Relaxed structures: Fm-3m PbSe(110) on Ia-3 Y2O3(110)

6 cells of PbSe(110) on 2 of Y2O3(110), with [1-1-1] along [001]; the film is strained by −0.5% and −0.5% in the plane and +0.6% along its normal. The learned potential PET-MAD placed the film on the substrate, for up to three pairs of terminations. DFT then relaxed up to 6 Å on each side of the interface, with the rest of the substrate held and the rest of the film rigid, and the same atoms of each slab alone.

The interface (120 O, 66 Pb, 66 Se and 80 Y atoms), relaxed in r2SCAN+rVV10:
332
Lattice="6.1113 8.6428 0 -12.2227 8.6428 0 0 0 56" pbc="T T F"
O 0.858 4.26 7.277
O -8.394 10.981 7.34
O 0.773 10.981 7.34
O -2.197 12.902 7.277
O -2.515 5.924 7.495
O -6.718 6.985 7.538
O 2.449 6.985 7.538
Y -7.908 8.86 7.466
Y 1.259 8.86 7.466
O -5.571 14.566 7.495
Y 1.542 2.227 7.645
Y -1.514 10.87 7.645
Y -4.557 6.529 7.672
Y 4.61 6.529 7.672
O -0.659 1.963 7.847
Y -1.24 4.171 7.819
O -3.715 10.606 7.847
Y -4.295 12.814 7.819
O -9.955 8.663 7.884
O -0.788 8.663 7.884
Y -7.443 5.346 8.986
Y 1.724 5.346 8.986
O -3.915 7.834 9.221
O 5.252 7.834 9.221
O -5.128 5.229 9.263
Y -1.715 7.266 9.296
O -6.97 9.462 9.285
O 2.197 9.462 9.285
O -8.183 13.872 9.263
Y -4.771 15.909 9.296
Y -7.813 11.641 9.376
Y 1.353 11.641 9.376
O -2.564 3.384 9.518
O -0.466 5.402 9.519
O -5.62 12.027 9.518
O -3.521 14.044 9.519
Y -1.69 1.26 9.623
O 2.087 3.109 9.562
Y -4.746 9.903 9.623
O -0.969 11.751 9.562
O -9.899 8.544 10.933
O -0.732 8.544 10.933
O -7.11 6.441 11.007
O 2.057 6.441 11.007
Y -4.788 6.633 11.053
Y 4.379 6.633 11.053
O -0.462 2.312 11.199
O -3.517 10.955 11.199
Y -1.515 4.332 11.271
O -2.58 6.342 11.334
Y -7.643 8.645 11.286
Y 1.524 8.645 11.286
Y -4.57 12.975 11.271
O -5.636 14.985 11.334
Y -10.487 10.668 11.502
Y -1.32 10.668 11.502
O -8.169 10.855 11.503
O 0.998 10.855 11.503
O -5.371 8.72 11.595
O 3.796 8.72 11.595
Y -10.496 7.422 12.892
Y -1.329 7.422 12.892
O -2.583 3.242 12.972
O -5.117 5.587 12.98
O -5.638 11.884 12.972
O -8.173 14.229 12.98
Y -1.329 1.361 13.136
O -0.473 5.26 13.053
Y -7.441 5.683 13.136
Y 1.726 5.683 13.136
Y -4.385 10.004 13.136
O -3.529 13.903 13.053
O 2.061 3.468 13.218
O -0.994 12.111 13.218
O -8.306 7.841 13.291
O 0.861 7.841 13.291
O -11.361 9.449 13.3
O -2.194 9.449 13.3
Y -4.782 3.381 13.379
Y -7.838 12.024 13.379
O -5.25 8.638 14.688
O 3.917 8.638 14.688
Y -1.726 4.462 14.764
O -2.329 6.713 14.769
Y -4.782 13.105 14.764
O -5.385 15.356 14.769
O -8.44 10.482 14.926
O 0.727 10.482 14.926
Y 1.528 2.161 15.007
Y -4.583 6.482 15.007
Y 4.583 6.482 15.007
Y -1.528 10.803 15.007
O -0.727 2.482 15.088
O -3.782 11.125 15.088
O -6.838 6.251 15.245
O 2.329 6.251 15.245
O -3.917 4.326 15.326
Y -7.441 8.502 15.25
Y 1.726 8.502 15.25
O -6.973 12.969 15.326
Y -1.329 0.94 16.635
Y -4.385 9.583 16.635
O 2.194 3.515 16.714
O -0.862 5.123 16.723
O -0.862 12.158 16.714
O -3.917 13.766 16.723
O -11.228 9.496 16.796
O -2.061 9.496 16.796
Y -1.726 7.282 16.878
Y -7.838 11.603 16.878
Y 1.329 11.603 16.878
Y -4.782 15.924 16.878
O -4.05 7.377 17.034
O 5.117 7.377 17.034
O -8.694 7.704 16.961
O 0.473 7.704 16.961
O -6.584 9.722 17.042
O 2.583 9.722 17.042
Y -7.838 5.542 17.121
Y 1.329 5.542 17.121
O -3.782 4.231 18.43
O -6.838 12.874 18.43
O -0.994 2.119 18.512
Y 1.329 2.301 18.506
O -4.05 10.761 18.512
Y -1.726 10.944 18.506
Y -1.528 4.321 18.749
O -6.584 6.624 18.668
O 2.583 6.624 18.668
Y -7.639 8.643 18.749
Y 1.528 8.643 18.749
Y -4.583 12.964 18.749
O -8.694 10.661 18.831
O 0.473 10.661 18.831
Y -4.385 6.342 18.993
O -2.061 6.524 18.987
Y -7.441 14.984 18.993
O -5.117 15.167 18.987
O 0.727 4.412 19.069
O -2.329 13.055 19.069
Y -4.391 3.118 20.38
O -8.696 7.554 20.446
Y -7.439 11.741 20.363
O 0.462 7.564 20.463
O -6.565 9.578 20.511
O 2.588 9.58 20.528
O -11.233 9.916 20.474
O -2.048 9.877 20.474
Y -1.336 1.345 20.618
Y -7.425 5.675 20.635
Y 1.733 5.688 20.601
Y -4.377 10.008 20.619
O -4.035 7.802 20.7
O 5.133 7.781 20.658
O -8.319 13.748 20.734
O -2.189 3.534 20.797
O -5.248 5.161 20.776
Y -10.897 7.723 20.824
O -5.235 12.189 20.795
Y -1.733 7.688 20.862
O 0.859 4.341 22.182
Y -7.805 8.767 22.223
O -8.478 11.008 22.196
O 0.729 10.992 22.212
O -2.163 12.943 22.244
Y 1.362 8.771 22.264
O -5.304 14.846 22.41
Y 1.512 2.194 22.516
O -2.342 6.157 22.483
O 2.364 6.798 22.536
Y -1.503 10.755 22.541
Y -7.622 15.053 22.49
Y -4.649 6.569 22.574
O -6.897 6.776 22.608
O -0.756 1.94 22.748
O -3.788 10.61 22.737
Y -4.356 12.872 22.729
Y -1.325 4.148 22.764
O -9.998 8.693 22.85
O -0.841 8.577 22.918
O -5.162 5.025 23.929
O 5.327 7.917 23.864
O -6.764 9.529 23.972
Y 1.839 5.253 24.057
O 2.265 9.536 24.123
O -8.163 13.662 24.088
Y -1.263 13.742 24.138
O -3.794 7.967 24.249
Y -4.841 16.086 24.239
Y -1.758 7.186 24.294
Y -7.902 11.517 24.271
Y 1.323 11.622 24.288
O -0.888 11.6 24.436
O -5.642 12.081 24.38
O 2.073 3.103 24.468
O -0.37 5.421 24.489
Y 4.334 9.676 24.505
Y -4.795 9.915 24.515
O -2.394 3.276 24.617
O -3.526 14.258 24.608
Pb -0.763 3.847 26.14
Pb -5.204 13.494 26.081
Se -12.024 8.89 26.73
Se 2.095 7.205 26.843
Se -7.899 10.279 27.047
Se -3.815 11.399 27.047
Se -5.983 4.493 27.09
Se -2.047 6.027 27.187
Pb -6.936 7.304 27.164
Pb 1.128 9.895 27.185
Pb -9.027 13.001 27.318
Pb -2.867 8.707 27.389
Pb 4.394 8.023 28.764
Se -2.972 2.163 28.927
Pb -10.133 9.459 28.871
Se -8.963 6.633 28.99
Pb -3.993 4.984 29.133
Se -4.97 8.003 29.146
Pb -1.824 12.45 29.106
Se 1.17 3.705 29.176
Pb 0.227 6.528 29.164
Se -0.831 9.461 29.223
Pb -5.983 10.937 29.193
Se -6.985 13.774 29.151
Pb -7.093 7.295 31.342
Se 2.225 7.321 31.336
Se -12.093 8.739 31.277
Se -8.013 10.164 31.349
Pb 1.296 10.154 31.347
Pb -9.003 13.062 31.306
Pb -0.822 2.937 31.379
Se -5.985 4.414 31.385
Se -1.878 5.867 31.379
Se -3.917 11.637 31.406
Pb -4.97 14.489 31.371
Pb -2.895 8.71 31.508
Se -2.9 2.252 33.497
Se 1.175 3.692 33.497
Pb -3.918 5.133 33.497
Se -9.011 6.573 33.497
Pb 0.156 6.573 33.497
Se -4.937 8.014 33.497
Pb 4.23 8.014 33.497
Pb -10.03 9.454 33.497
Se -0.863 9.454 33.497
Pb -5.955 10.894 33.497
Pb -1.881 12.335 33.497
Se -6.974 13.775 33.497
Pb -0.863 2.972 35.682
Se -5.955 4.412 35.682
Se -1.881 5.853 35.682
Pb -6.974 7.293 35.682
Se 2.193 7.293 35.682
Se -12.067 8.734 35.682
Pb -2.9 8.734 35.682
Se -7.992 10.174 35.682
Pb 1.175 10.174 35.682
Se -3.918 11.615 35.682
Pb -9.011 13.055 35.682
Pb -4.937 14.496 35.682
Se -2.9 2.252 37.867
Se 1.175 3.692 37.867
Pb -3.918 5.133 37.867
Se -9.011 6.573 37.867
Pb 0.156 6.573 37.867
Se -4.937 8.014 37.867
Pb 4.23 8.014 37.867
Pb -10.03 9.454 37.867
Se -0.863 9.454 37.867
Pb -5.955 10.894 37.867
Pb -1.881 12.335 37.867
Se -6.974 13.775 37.867
Pb -0.863 2.972 40.053
Se -5.955 4.412 40.053
Se -1.881 5.853 40.053
Pb -6.974 7.293 40.053
Se 2.193 7.293 40.053
Se -12.067 8.734 40.053
Pb -2.9 8.734 40.053
Se -7.992 10.174 40.053
Pb 1.175 10.174 40.053
Se -3.918 11.615 40.053
Pb -9.011 13.055 40.053
Pb -4.937 14.496 40.053
Se -2.9 2.252 42.238
Se 1.175 3.692 42.238
Pb -3.918 5.133 42.238
Se -9.011 6.573 42.238
Pb 0.156 6.573 42.238
Se -4.937 8.014 42.238
Pb 4.23 8.014 42.238
Pb -10.03 9.454 42.238
Se -0.863 9.454 42.238
Pb -5.955 10.894 42.238
Pb -1.881 12.335 42.238
Se -6.974 13.775 42.238
Pb -0.858 2.963 44.315
Se -5.96 4.428 44.319
Se -1.886 5.869 44.319
Pb -6.969 7.285 44.315
Se 2.188 7.309 44.319
Se -12.071 8.749 44.319
Pb -2.895 8.725 44.315
Se -7.997 10.19 44.319
Pb 1.179 10.166 44.315
Se -3.923 11.63 44.319
Pb -9.006 13.047 44.315
Pb -4.932 14.487 44.315
Se -2.893 2.246 46.73
Se 1.181 3.687 46.73
Se -9.005 6.567 46.73
Se -4.93 8.008 46.73
Se -0.856 9.448 46.73
Se -6.968 13.77 46.73
Pb -3.914 5.128 46.768
Pb 0.16 6.569 46.768
Pb 4.234 8.009 46.768
Pb -10.026 9.45 46.768
Pb -5.951 10.89 46.768
Pb -1.877 12.331 46.768
Pb -0.859 2.983 48.653
Se -5.946 4.4 48.709
Se -1.872 5.84 48.709
Pb -6.971 7.304 48.653
Se 2.203 7.281 48.709
Se -12.057 8.721 48.709
Pb -2.897 8.745 48.653
Se -7.983 10.162 48.709
Pb 1.178 10.185 48.653
Se -3.909 11.602 48.709
Pb -9.008 13.066 48.653
Pb -4.934 14.506 48.653

The strained slab of Fm-3m PbSe(110) alone (66 Pb and 66 Se atoms), relaxed in r2SCAN+rVV10:
132
Lattice="6.1113 8.6428 0 -12.2227 8.6428 0 0 0 35.84" pbc="T T F"
Pb -0.792 2.791 7.141
Se -5.926 4.35 7.091
Pb 3.16 4.576 7.14
Se -1.888 5.891 7.094
Se 2.222 7.231 7.092
Pb -7.025 7.457 7.139
Pb -2.829 8.552 7.142
Se -12.073 8.771 7.093
Se -7.964 10.111 7.091
Pb 1.124 10.338 7.14
Se -3.925 11.652 7.092
Pb -4.866 14.315 7.141
Pb -3.908 5.122 9.046
Pb 0.166 6.563 9.046
Pb 4.241 8.003 9.045
Pb -10.02 9.444 9.045
Pb -5.945 10.884 9.044
Pb -1.871 12.324 9.044
Se -2.889 2.24 9.069
Se 1.185 3.681 9.069
Se -9.001 6.562 9.069
Se -4.926 8.002 9.068
Se -0.852 9.443 9.068
Se -6.963 13.764 9.068
Se -3.89 11.556 11.45
Pb -0.873 3.021 11.463
Se -5.957 4.438 11.451
Se -1.853 5.795 11.45
Pb -6.942 7.225 11.466
Se 2.191 7.319 11.451
Se -12.039 8.675 11.451
Pb -2.91 8.782 11.463
Pb 1.206 10.106 11.466
Se -7.995 10.2 11.451
Pb -8.979 12.987 11.465
Pb -4.947 14.544 11.463
Se -2.887 2.236 13.543
Se 1.187 3.676 13.543
Pb -3.906 5.117 13.543
Se -8.998 6.557 13.543
Pb 0.169 6.557 13.543
Se -4.924 7.998 13.543
Pb 4.243 7.997 13.543
Pb -10.017 9.438 13.543
Se -0.85 9.438 13.543
Pb -5.943 10.878 13.543
Pb -1.869 12.319 13.543
Se -6.961 13.759 13.543
Pb -0.85 2.956 15.728
Se -5.943 4.396 15.728
Se -1.869 5.837 15.728
Pb -6.961 7.277 15.728
Se 2.206 7.277 15.728
Se -12.054 8.718 15.728
Pb -2.887 8.718 15.728
Se -7.98 10.158 15.728
Pb 1.187 10.158 15.728
Se -3.906 11.599 15.728
Pb -8.998 13.039 15.728
Pb -4.924 14.479 15.728
Se -2.887 2.236 17.914
Se 1.187 3.676 17.914
Pb -3.906 5.117 17.914
Se -8.998 6.557 17.914
Pb 0.169 6.557 17.914
Se -4.924 7.998 17.914
Pb 4.243 7.997 17.914
Pb -10.017 9.438 17.914
Se -0.85 9.438 17.914
Pb -5.943 10.878 17.914
Pb -1.869 12.319 17.914
Se -6.961 13.759 17.914
Pb -0.85 2.956 20.099
Se -5.943 4.396 20.099
Se -1.869 5.837 20.099
Pb -6.961 7.277 20.099
Se 2.206 7.277 20.099
Se -12.054 8.718 20.099
Pb -2.887 8.718 20.099
Se -7.98 10.158 20.099
Pb 1.187 10.158 20.099
Se -3.906 11.599 20.099
Pb -8.998 13.039 20.099
Pb -4.924 14.479 20.099
Se -2.887 2.236 22.285
Se 1.187 3.676 22.285
Pb -3.906 5.117 22.285
Se -8.998 6.557 22.285
Pb 0.169 6.557 22.285
Se -4.924 7.998 22.285
Pb 4.243 7.997 22.285
Pb -10.017 9.438 22.285
Se -0.85 9.438 22.285
Pb -5.943 10.878 22.285
Pb -1.869 12.319 22.285
Se -6.961 13.759 22.285
Pb -0.845 2.947 24.362
Se -5.947 4.412 24.366
Se -1.873 5.853 24.366
Pb -6.957 7.269 24.362
Se 2.201 7.293 24.366
Se -12.059 8.733 24.366
Pb -2.882 8.709 24.362
Pb 1.192 10.15 24.362
Se -7.985 10.174 24.366
Se -3.91 11.614 24.366
Pb -8.994 13.031 24.362
Pb -4.92 14.471 24.362
Se -2.881 2.23 26.777
Se 1.193 3.671 26.777
Pb -3.902 5.112 26.815
Se -8.992 6.551 26.777
Pb 0.172 6.553 26.815
Se -4.918 7.992 26.777
Pb 4.247 7.993 26.815
Pb -10.013 9.434 26.815
Se -0.844 9.432 26.777
Pb -5.939 10.874 26.815
Pb -1.865 12.315 26.815
Se -6.955 13.754 26.777
Pb -0.847 2.966 28.7
Pb -6.958 7.288 28.7
Pb -2.884 8.728 28.7
Pb 1.19 10.169 28.7
Pb -8.995 13.05 28.7
Pb -4.921 14.49 28.7
Se -5.933 4.384 28.755
Se -1.859 5.824 28.755
Se 2.215 7.264 28.755
Se -12.045 8.705 28.755
Se -7.971 10.145 28.755
Se -3.896 11.586 28.755

The interface (120 O, 66 Pb, 66 Se and 80 Y atoms), relaxed in r2SCAN+rVV10:
332
Lattice="6.1113 8.6428 0 -12.2227 8.6428 0 0 0 56" pbc="T T F"
Y 1.737 5.123 7.419
O -3.744 8.007 7.385
O 5.423 8.007 7.385
O -7.068 9.467 7.372
O 2.099 9.467 7.372
Y -1.319 13.765 7.419
O -5.24 5.138 7.459
O -8.296 13.781 7.459
O -0.431 5.522 7.581
Y -1.753 7.263 7.633
Y -7.842 11.571 7.62
Y 1.325 11.571 7.62
O -3.487 14.165 7.581
Y -4.809 15.906 7.633
O 2.05 3.072 7.705
O -1.006 11.714 7.705
O -2.675 3.271 7.767
Y -4.915 9.826 7.793
Y 4.252 9.826 7.793
O -5.731 11.913 7.767
Y -4.772 6.605 8.998
Y 4.395 6.605 8.998
O -9.924 8.548 8.998
O -0.757 8.548 8.998
O -7.128 6.404 9.128
O 2.039 6.404 9.128
Y -1.496 4.283 9.248
Y -4.552 12.926 9.248
O -0.489 2.272 9.282
Y -7.665 8.625 9.315
Y 1.502 8.625 9.315
O -3.545 10.914 9.282
O -2.563 6.33 9.404
O -5.618 14.972 9.404
Y -10.536 10.656 9.6
Y -1.369 10.656 9.6
O -8.204 10.816 9.643
O 0.963 10.816 9.643
O -5.429 8.737 9.651
O 3.738 8.737 9.651
O -5.1 5.609 11.041
Y -1.328 7.403 11.014
O -8.156 14.252 11.041
Y -4.384 16.046 11.014
O -2.573 3.25 11.062
O -0.473 5.261 11.145
O -5.628 11.893 11.062
O -3.529 13.904 11.145
Y -1.347 1.367 11.225
Y -7.439 5.679 11.244
Y 1.728 5.679 11.244
Y -4.403 10.01 11.225
O 2.052 3.471 11.311
O -1.004 12.114 11.311
O -8.332 7.836 11.387
O 0.835 7.836 11.387
O -11.372 9.431 11.4
O -2.205 9.431 11.4
Y -4.769 3.394 11.465
Y -7.825 12.037 11.465
O -5.25 8.638 12.774
O 3.917 8.638 12.774
Y -1.726 4.462 12.851
O -2.329 6.713 12.856
Y -4.782 13.105 12.851
O -5.385 15.356 12.856
O -8.44 10.482 13.012
O 0.727 10.482 13.012
Y 1.528 2.161 13.094
Y -4.583 6.482 13.094
Y 4.583 6.482 13.094
Y -1.528 10.803 13.094
O -0.727 2.482 13.175
O -3.782 11.125 13.175
O -6.838 6.251 13.332
O 2.329 6.251 13.332
Y -7.441 8.502 13.337
Y 1.726 8.502 13.337
O -3.917 4.326 13.413
O -6.973 12.969 13.413
Y -1.329 0.94 14.722
Y -4.385 9.583 14.722
O 2.194 3.515 14.801
O -0.862 5.123 14.81
O -0.862 12.158 14.801
O -3.917 13.766 14.81
O -11.228 9.496 14.883
O -2.061 9.496 14.883
Y -1.726 7.282 14.965
O -8.694 7.704 15.047
O 0.473 7.704 15.047
Y -7.838 11.603 14.965
Y 1.329 11.603 14.965
Y -4.782 15.924 14.965
O -4.05 7.377 15.12
O 5.117 7.377 15.12
O -6.584 9.722 15.129
O 2.583 9.722 15.129
Y -7.838 5.542 15.208
Y 1.329 5.542 15.208
O -3.782 4.231 16.517
O -6.838 12.874 16.517
O -0.994 2.119 16.598
Y 1.329 2.301 16.593
O -4.05 10.761 16.598
Y -1.726 10.944 16.593
Y -1.528 4.321 16.836
O -6.584 6.624 16.755
O 2.583 6.624 16.755
Y -7.639 8.643 16.836
Y 1.528 8.643 16.836
Y -4.583 12.964 16.836
O -8.694 10.661 16.918
O 0.473 10.661 16.918
Y -4.385 6.342 17.079
O -2.061 6.524 17.074
Y -7.441 14.984 17.079
O -5.117 15.167 17.074
O 0.727 4.412 17.155
O -2.329 13.055 17.155
Y -4.385 3.101 18.464
O -8.694 7.563 18.544
O 0.473 7.563 18.544
Y -7.441 11.743 18.464
O -6.584 9.582 18.625
O 2.583 9.582 18.625
O -11.228 9.908 18.552
O -2.061 9.908 18.552
Y -1.329 1.361 18.707
Y -7.441 5.683 18.707
Y 1.726 5.683 18.707
Y -4.385 10.004 18.707
O -4.05 7.79 18.79
O 5.117 7.79 18.79
O -2.194 3.52 18.863
O -5.25 5.128 18.871
O -5.25 12.163 18.863
O -8.306 13.77 18.871
Y -10.893 7.703 18.951
Y -1.726 7.703 18.951
O 0.837 4.325 20.241
Y -7.844 8.783 20.329
Y 1.342 8.8 20.34
O -8.453 11.022 20.321
O -2.223 12.957 20.27
O 0.737 11.061 20.355
O -2.323 6.173 20.504
O -5.365 14.787 20.514
Y 1.52 2.161 20.566
Y -4.598 6.47 20.567
O -6.848 6.801 20.637
O 2.355 6.824 20.637
Y -1.52 10.814 20.582
Y -7.621 15.14 20.582
O -0.748 1.943 20.814
Y -1.319 4.188 20.804
O -3.778 10.546 20.811
Y -4.396 12.785 20.842
O -0.853 8.666 20.9
O -10.039 8.622 20.95
Y -7.462 5.286 22.22
Y 1.786 5.284 22.198
O -5.139 5.157 22.329
O -3.946 7.78 22.293
O -6.953 9.449 22.266
O 2.125 9.49 22.31
O -8.124 13.848 22.348
Y -1.751 7.336 22.436
O 5.32 7.839 22.352
Y -7.835 11.633 22.444
O 2.053 3.067 22.543
Y 1.353 11.608 22.5
Y -4.763 15.844 22.511
O -2.544 3.464 22.643
O -0.448 5.466 22.598
O -0.926 11.716 22.632
O -5.617 11.977 22.597
Y -4.728 9.808 22.731
O -3.574 13.94 22.7
Y -1.685 1.294 22.804
O 2.156 6.52 23.921
O -7.115 6.59 23.892
Y -4.897 6.576 24.032
O -3.394 10.915 24.027
Y 4.359 6.753 24.061
O -9.9 8.457 24.055
O -0.894 8.722 24.064
O -0.364 2.514 24.195
Y -1.367 4.45 24.225
Y -7.592 8.708 24.194
O -2.625 6.287 24.277
Y 1.537 8.557 24.284
Y -4.543 12.756 24.33
O 3.676 8.766 24.405
Y -10.451 10.539 24.402
O -8.316 10.805 24.378
Y -1.301 10.854 24.549
O -5.404 8.643 24.619
O -5.686 14.76 24.598
O 1.01 10.837 24.689
Pb -2.191 7.844 25.854
Pb -4.104 15.636 26.15
Se -2.361 12.85 26.506
Se 0.029 6.538 26.572
Pb 2.427 11.207 26.585
Se -6.186 11.358 26.75
Se -4.426 5.463 26.8
Pb -5.37 8.619 27.085
Se 3.677 8.167 27.165
Se -10.52 9.658 27.168
Pb -7.643 13.959 27.166
Pb 0.731 3.785 27.287
Pb -6.541 4.759 28.706
Se 0.706 10.523 28.721
Pb -4.176 11.976 28.705
Se -5.529 14.722 28.831
Se -1.343 3.259 29.042
Se -7.498 7.599 28.973
Pb 1.637 7.677 29.021
Pb -2.384 6.124 29.135
Pb 5.635 8.942 29.094
Se -3.284 9.051 29.1
Pb -8.409 10.407 29.116
Se 2.682 4.67 29.161
Pb -3.534 2.51 31.141
Se -4.396 5.401 31.126
Pb -5.406 8.322 31.117
Pb -9.399 6.869 31.229
Se -10.44 9.728 31.243
Pb -1.419 9.798 31.245
Se -6.376 11.212 31.217
Pb 0.609 3.96 31.347
Se -0.389 6.82 31.302
Se 3.677 8.273 31.283
Se -2.308 12.637 31.262
Pb -7.402 14.023 31.32
Pb -0.323 0.368 33.391
Se -1.342 3.249 33.391
Pb -6.435 4.69 33.391
Se 2.732 4.69 33.391
Pb -2.36 6.13 33.391
Se -7.453 7.571 33.391
Pb 1.714 7.571 33.391
Se -3.379 9.011 33.391
Pb -8.472 10.452 33.391
Se 0.695 10.452 33.391
Pb -4.397 11.892 33.391
Se -5.416 14.773 33.391
Pb -3.379 2.529 35.576
Pb 0.695 3.97 35.576
Se -4.397 5.41 35.576
Pb -9.49 6.851 35.576
Se -0.323 6.851 35.576
Pb -5.416 8.291 35.576
Se 3.751 8.291 35.576
Se -10.509 9.731 35.576
Pb -1.342 9.731 35.576
Se -6.435 11.172 35.576
Se -2.36 12.612 35.576
Pb -7.453 14.053 35.576
Pb -0.323 0.368 37.761
Se -1.342 3.249 37.761
Pb -6.435 4.69 37.761
Se 2.732 4.69 37.761
Pb -2.36 6.13 37.761
Se -7.453 7.571 37.761
Pb 1.714 7.571 37.761
Se -3.379 9.011 37.761
Pb -8.472 10.452 37.761
Se 0.695 10.452 37.761
Pb -4.397 11.892 37.761
Se -5.416 14.773 37.761
Pb -3.379 2.529 39.947
Pb 0.695 3.97 39.947
Se -4.397 5.41 39.947
Pb -9.49 6.851 39.947
Se -0.323 6.851 39.947
Pb -5.416 8.291 39.947
Se 3.751 8.291 39.947
Se -10.509 9.731 39.947
Pb -1.342 9.731 39.947
Se -6.435 11.172 39.947
Se -2.36 12.612 39.947
Pb -7.453 14.053 39.947
Pb -0.323 0.368 42.132
Se -1.342 3.249 42.132
Pb -6.435 4.69 42.132
Se 2.732 4.69 42.132
Pb -2.36 6.13 42.132
Se -7.453 7.571 42.132
Pb 1.714 7.571 42.132
Se -3.379 9.011 42.132
Pb -8.472 10.452 42.132
Se 0.695 10.452 42.132
Pb -4.397 11.892 42.132
Se -5.416 14.773 42.132
Pb -3.374 2.521 44.209
Pb 0.7 3.961 44.209
Se -4.402 5.426 44.213
Pb -9.486 6.842 44.209
Se -0.328 6.866 44.213
Pb -5.411 8.283 44.209
Se 3.746 8.307 44.213
Se -10.513 9.747 44.213
Pb -1.337 9.723 44.209
Se -6.439 11.188 44.213
Se -2.365 12.628 44.213
Pb -7.448 14.044 44.209
Se -1.335 3.244 46.624
Se 2.739 4.684 46.624
Se -7.447 7.565 46.624
Se -3.373 9.006 46.624
Se 0.702 10.446 46.624
Se -5.41 14.768 46.624
Pb -0.319 0.364 46.662
Pb -6.431 4.686 46.662
Pb -2.356 6.126 46.662
Pb 1.718 7.567 46.662
Pb -8.468 10.448 46.662
Pb -4.393 11.888 46.662
Pb -3.376 2.54 48.547
Pb 0.698 3.98 48.547
Pb -9.487 6.861 48.547
Pb -5.413 8.302 48.547
Pb -1.339 9.742 48.547
Pb -7.45 14.064 48.547
Se -4.388 5.397 48.603
Se -0.314 6.838 48.603
Se 3.76 8.278 48.603
Se -10.499 9.719 48.603
Se -6.425 11.159 48.603
Se -2.351 12.6 48.603
